Relaxed structures: I4/mmm In(001) on Pm-3m YbHg(100)

5 cells of In(001) on 4 of YbHg(100), with [2-10] along [010]; the film is strained by −1.6% and −1.6% in the plane and +3.8% along its normal. The learned potential PET-MAD placed the film on the substrate, for up to three pairs of terminations. DFT then relaxed up to 6 Å on each side of the interface, with the rest of the substrate held and the rest of the film rigid, and the same atoms of each slab alone.

The interface (Hg16In25Yb16), relaxed in r2SCAN+rVV10:
57
Lattice="7.2743 0 0 0 7.2743 0 0 0 40.32" pbc="T T F"
Hg 1.822 1.815 7.423
Hg 5.459 1.815 7.423
Hg 1.822 5.452 7.423
Hg 5.459 5.452 7.423
Yb 0.001 3.635 9.309
Yb 3.639 3.635 9.309
Yb 0.001 7.272 9.309
Yb 3.639 7.272 9.309
Hg 1.821 1.822 11.201
Hg 5.458 1.822 11.201
Hg 1.821 5.459 11.201
Hg 5.458 5.459 11.201
Yb 0 0 13.118
Yb 3.637 0 13.118
Yb 0 3.637 13.118
Yb 3.637 3.637 13.118
Hg 1.819 1.819 14.937
Hg 5.456 1.819 14.937
Hg 1.819 5.456 14.937
Hg 5.456 5.456 14.937
Yb 0.001 -0.001 16.764
Yb 0 3.637 16.776
Yb 3.638 3.637 16.781
Yb 3.638 7.273 16.777
Hg 1.786 1.79 18.569
Hg 5.487 1.786 18.568
Hg 1.789 5.486 18.57
Hg 5.491 5.484 18.569
Yb 3.642 3.635 20.289
Yb 0.002 3.637 20.375
Yb 3.636 7.271 20.371
Yb 0.001 0.001 20.47
In 1.988 1.992 22.493
In 5.29 1.972 22.489
In 1.998 5.28 22.498
In 5.291 5.29 22.494
In 0.02 7.271 23.701
In 3.671 3.619 24.629
In 4.981 0.91 25.537
In 0.974 2.299 25.545
In 6.38 4.936 25.526
In 2.342 6.316 25.536
In 2.973 1.434 28.084
In 5.883 2.889 28.084
In 1.518 4.344 28.084
In 4.428 5.799 28.084
In 0.063 7.254 28.084
In 5.155 0.7 30.489
In 0.791 2.155 30.489
In 3.701 3.609 30.489
In 6.61 5.064 30.489
In 2.246 6.519 30.489
In 2.973 1.432 32.904
In 5.883 2.887 32.904
In 1.519 4.342 32.904
In 4.428 5.797 32.904
In 0.064 7.252 32.904

The strained slab of I4/mmm In(001) alone (In25), relaxed in r2SCAN+rVV10:
25
Lattice="7.2743 0 0 0 7.2743 0 0 0 23.04" pbc="T T F"
In 2.978 1.428 6.417
In 5.888 2.883 6.417
In 1.523 4.338 6.417
In 4.433 5.792 6.417
In 0.069 7.247 6.417
In 5.161 0.7 8.922
In 0.796 2.154 8.922
In 3.706 3.609 8.922
In 6.616 5.064 8.922
In 2.251 6.519 8.922
In 2.979 1.429 11.519
In 5.889 2.884 11.519
In 1.524 4.339 11.519
In 4.434 5.794 11.519
In 0.07 7.249 11.519
In 5.162 0.695 13.923
In 0.797 2.15 13.923
In 3.707 3.604 13.923
In 6.617 5.059 13.923
In 2.252 6.514 13.923
In 2.98 1.427 16.339
In 5.89 2.882 16.339
In 1.525 4.337 16.339
In 4.435 5.792 16.339
In 0.07 7.247 16.339

The interface (Hg16In25Yb16), relaxed in r2SCAN+rVV10:
57
Lattice="7.2743 0 0 0 7.2743 0 0 0 38.4" pbc="T T F"
Yb 0.001 3.635 6.681
Yb 3.638 3.635 6.681
Yb 0.001 7.272 6.681
Yb 3.638 7.272 6.681
Hg 1.821 1.82 8.503
Hg 5.458 1.82 8.503
Hg 1.821 5.457 8.503
Hg 5.458 5.457 8.503
Yb 0.002 3.636 10.476
Yb 3.639 3.636 10.476
Yb 0.002 7.273 10.476
Yb 3.639 7.273 10.476
Hg 1.819 1.819 12.404
Hg 5.456 1.819 12.404
Hg 1.819 5.456 12.404
Hg 5.456 5.456 12.404
Yb 0 0 14.223
Yb 3.637 0 14.223
Yb 0 3.637 14.223
Yb 3.637 3.637 14.223
Hg 1.76 1.879 16.04
Hg 5.522 1.871 16.043
Hg 1.755 5.399 16.041
Hg 5.515 5.397 16.044
Yb 3.633 0 17.662
Yb 3.64 3.636 17.851
Yb 0.009 7.272 17.867
Yb 0 3.634 18.051
Hg 5.279 1.646 19.618
Hg 1.994 1.658 19.637
Hg 2.002 5.602 19.636
Hg 5.288 5.631 19.616
In 3.625 0 21.83
In 7.197 1.461 21.825
In 5.104 3.703 21.808
In 0.065 5.796 21.82
In 2.165 3.558 21.884
In 1.522 0.912 24.446
In 4.45 2.179 24.447
In 5.742 6.516 24.423
In 7.25 3.699 24.518
In 2.785 5.252 24.455
In 3.614 0.07 27.143
In 6.524 1.525 27.143
In 2.159 2.98 27.143
In 5.069 4.435 27.143
In 0.704 5.89 27.143
In 1.432 0.791 29.547
In 4.342 2.246 29.547
In 7.251 3.7 29.547
In 2.887 5.155 29.547
In 5.797 6.61 29.547
In 3.615 0.068 31.963
In 6.524 1.523 31.963
In 2.16 2.978 31.963
In 5.069 4.433 31.963
In 0.705 5.888 31.963
